Relaxed surfaces of Cu2SiSe3 (P31)

Miller indices refer to the conventional cell with roughly a = 6.8 Å, c = 19.1 Å. A slab's termination, or an adsorbate's site, needn't be the most stable one. Unless it was free, the lattice is the bulk crystal's, which may come from another functional.

A (10-10) slab (24 Cu, 36 Se and 12 Si atoms), relaxed in r2SCAN with the first 24 atoms held:
72
Lattice="6.7204 0 0 0 19.0298 0 0 0 23.9944" pbc="T T F"
Si 4.509 3.067 10.935
Se 4.468 15.095 10.943
Cu 6.695 0.014 11.013
Se 4.463 5.486 11.03
Cu 2.215 6.371 11.006
Cu 0.076 9.524 11.032
Se 0.008 11.902 11.019
Se 2.25 18.173 11.017
Se 6.667 2.405 11.058
Se 2.323 8.752 11.065
Cu 4.471 12.714 11.066
Si 2.31 15.753 11.104
Se 3.343 2.312 12.89
Se 1.124 15.092 12.911
Cu 5.563 15.867 12.905
Cu 1.082 3.18 13.037
Se 1.126 5.559 12.985
Cu 5.597 6.358 13.002
Se 5.651 8.749 13.004
Cu 1.148 12.701 12.958
Se 5.586 18.246 12.97
Si 3.435 18.929 12.952
Cu 3.414 9.563 13.073
Se 3.414 11.952 13.079
Se 4.666 15.216 6.545
Se 0.179 2.172 6.838
Se 2.269 18.108 7.044
Se 4.564 5.538 7.118
Se 2.337 8.851 7.148
Se 0.054 12.088 7.234
Cu 4.685 13.234 7.68
Cu 2.765 15.803 7.668
Si 0.466 0.159 7.76
Cu 5.085 3.289 7.806
Cu 2.56 6.597 7.784
Cu 0.333 9.846 7.902
Cu 5.302 15.692 8.735
Cu 3.364 0.03 8.947
Cu 0.88 3.092 8.94
Si 5.542 6.207 8.989
Se 5.649 18.163 9.02
Se 3.305 2.417 9.137
Se 0.987 5.518 9.112
Si 3.242 9.435 9.093
Se 3.351 11.861 9.133
Si 1.078 12.6 9.148
Se 5.502 8.623 9.191
Se 1.121 15.02 9.179
Se 4.311 5.49 14.835
Si 2.177 6.298 14.846
Se 2.311 18.385 14.829
Se 2.168 8.675 14.941
Se 0.002 11.821 14.891
Se 4.527 15.05 14.93
Se 6.473 2.238 15.003
Si 6.593 9.404 14.956
Si 4.479 12.628 14.986
Cu 1.803 16.037 14.989
Cu 6.567 18.703 15.143
Cu 3.996 3.098 15.177
Si 1.606 3.252 15.813
Si 6.223 16.292 16.033
Cu 5.884 6.545 16.163
Cu 1.475 13.059 16.229
Cu 3.751 9.809 16.256
Cu 3.836 0.303 16.373
Se 1.163 5.416 16.726
Se 5.749 8.758 16.922
Se 3.504 12.049 16.917
Se 1.137 15.178 17.105
Se 5.605 18.094 17.243
Se 3.088 2.327 17.263

A (10-10) slab (24 Cu, 36 Se and 12 Si atoms), relaxed in r2SCAN with the first 36 atoms held:
72
Lattice="6.7204 0 0 0 19.0298 0 0 0 25.7653" pbc="T T F"
Si 4.509 3.067 10.84
Se 4.468 15.095 10.848
Cu 6.695 0.014 10.919
Se 4.463 5.486 10.936
Cu 2.215 6.371 10.911
Cu 0.076 9.524 10.937
Se 0.008 11.902 10.925
Se 2.25 18.173 10.922
Se 6.667 2.405 10.964
Se 2.323 8.752 10.97
Cu 4.471 12.714 10.972
Si 2.31 15.753 11.01
Se 3.343 2.312 12.795
Se 1.124 15.092 12.817
Cu 5.563 15.867 12.81
Cu 1.082 3.18 12.943
Se 1.126 5.559 12.89
Cu 5.597 6.358 12.907
Se 5.651 8.749 12.91
Cu 1.148 12.701 12.864
Se 5.586 18.246 12.875
Si 3.435 18.929 12.857
Cu 3.414 9.563 12.978
Se 3.414 11.952 12.985
Cu 2.301 15.906 14.719
Se 2.307 18.295 14.716
Cu 0.035 0.028 14.807
Cu 4.365 3.219 14.813
Se 4.36 5.609 14.81
Si 2.186 6.243 14.762
Si 6.622 9.41 14.84
Se 0.008 11.83 14.833
Se 4.559 14.999 14.842
Se 6.65 2.408 14.872
Se 2.178 8.655 14.872
Si 4.46 12.586 14.891
Se 4.601 5.797 6.901
Se 2.271 8.985 7.076
Se 6.634 12.286 7.223
Cu 2.535 6.705 7.583
Cu 0.29 10.054 7.763
Cu 3.337 4.252 8.008
Se 6.165 18.501 8.589
Si 5.462 6.385 8.9
Se 0.942 5.708 8.954
Si 3.176 9.601 9.023
Se 3.328 11.935 9.013
Si 1.05 12.686 9.049
Se 3.348 2.216 9.074
Se 5.473 8.76 9.073
Se 1.2 15.096 9.073
Cu 1.381 3.489 9.456
Cu 5.82 16.432 9.475
Cu 4.174 18.531 9.633
Cu 5.92 6.572 16.223
Cu 3.78 9.551 16.261
Cu 1.364 13 16.304
Si 1.163 3.057 16.669
Se 5.608 18.268 16.701
Cu 3.295 0.129 16.769
Se 3.328 2.516 16.849
Se 1.203 5.484 16.753
Se 3.35 11.832 16.774
Se 1.141 15.235 16.784
Si 5.671 15.924 16.843
Se 5.871 8.823 16.882
Cu 4.187 13.502 18.015
Cu 2.59 16.492 18.138
Se 6.605 2.436 18.492
Si 0.058 0.138 18.747
Se 4.67 15.517 18.838
Se 2.258 18.646 18.868

A (0001) slab (12 Cu, 18 Se and 6 Si atoms), relaxed in r2SCAN with the first 12 atoms held:
36
Lattice="6.7204 0 0 -3.3602 5.82 0 0 0 30.8854" pbc="T T F"
Se 3.343 3.315 13.413
Se -0.07 1.238 13.51
Se -0.054 5.146 13.506
Si -2.212 5.27 14.168
Cu 4.365 1.297 14.321
Cu 1.082 3.168 14.282
Se -2.258 5.175 16.587
Se 4.36 1.3 16.71
Se 1.126 3.22 16.66
Si 2.186 1.348 17.344
Cu -1.123 3.203 17.459
Cu 2.215 5.199 17.472
Se 4.57 1.164 7.121
Se 1.186 3.277 7.089
Se -2.273 5.172 7.117
Cu -1.089 3.208 7.842
Si 2.289 5.123 7.831
Cu 2.277 1.291 7.879
Se 2.296 1.396 10.338
Se -1.135 3.245 10.292
Se 2.26 5.162 10.291
Si 3.425 3.256 10.988
Cu 0.031 1.322 11.114
Cu -0.046 5.196 11.11
Se 2.178 1.24 19.739
Se -1.113 3.219 19.843
Se 2.264 5.145 19.84
Si -0.113 1.274 20.457
Cu 3.365 3.163 20.747
Cu 0.026 5.158 20.766
Se 0.056 1.275 22.781
Se 3.539 3.089 23.13
Cu 1.251 3.244 23.142
Cu -2.112 5.123 23.134
Se 0.179 5.273 23.147
Si 4.674 1.277 24.149
